Relaxed structures from a DFT study of the gas-phase reaction MoOF4 + Si(OH)(CH3)(OSiH3)2 → Mo(OSi(CH3)(OSiH3)2)(OH)F4; second reactant: a molecular model of a silanol beside a methyl, surface modeled: a low-k organosilicate

They can include metastable forms and fragments. Learned potentials proposed many of the starting structures.

A free molecule (1 C, 4 F, 10 H, 1 Mo, 4 O and 3 Si atoms, singlet), relaxed in ωB97X-D3(BJ):
23
pbc="F F F"
Mo -2.206 -0.144 0.68
C 0.493 -0.295 -3.072
H 1.535 -0.287 -3.427
H 0.032 -1.248 -3.373
H -0.047 0.528 -3.564
Si 0.448 -0.102 -1.248
O -1.188 -0.117 -0.803
O 1.144 -1.353 -0.508
Si 1.688 -1.931 0.936
H 2.349 -0.849 1.704
H 0.569 -2.508 1.716
H 2.677 -2.993 0.629
O 1.055 1.318 -0.789
Si 1.242 2.413 0.428
H 2.046 3.53 -0.127
H 1.968 1.803 1.566
H -0.077 2.922 0.867
F -3.873 -0.42 -0.012
F -2.544 1.656 0.494
F -0.495 0.15 1.51
F -2.042 -1.979 0.744
O -2.689 -0.099 2.45
H -2.087 0.005 3.199

The reactants' complex (1 C, 4 F, 10 H, 1 Mo, 4 O and 3 Si atoms, singlet), relaxed in ωB97X-D3(BJ):
23
pbc="F F F"
Mo -2.97 0.804 -0.056
F -3.859 -0.613 0.727
F -1.508 1.751 -0.714
F -2.975 -0.12 -1.654
F -2.456 1.342 1.634
O -4.193 1.856 -0.33
C 0.394 -0.534 -2.022
H -0.133 -1.4 -2.449
H -0.104 0.381 -2.375
H 1.43 -0.534 -2.394
Si 0.382 -0.616 -0.188
O -1.213 -0.703 0.339
H -1.4 -1.373 1.006
O 1.061 -1.975 0.396
Si 2.482 -2.293 1.174
H 3.61 -1.663 0.442
H 2.655 -3.764 1.201
H 2.434 -1.766 2.56
O 1.11 0.645 0.514
Si 1.262 2.285 0.537
H 2.577 2.587 1.153
H 0.18 2.887 1.347
H 1.234 2.815 -0.849
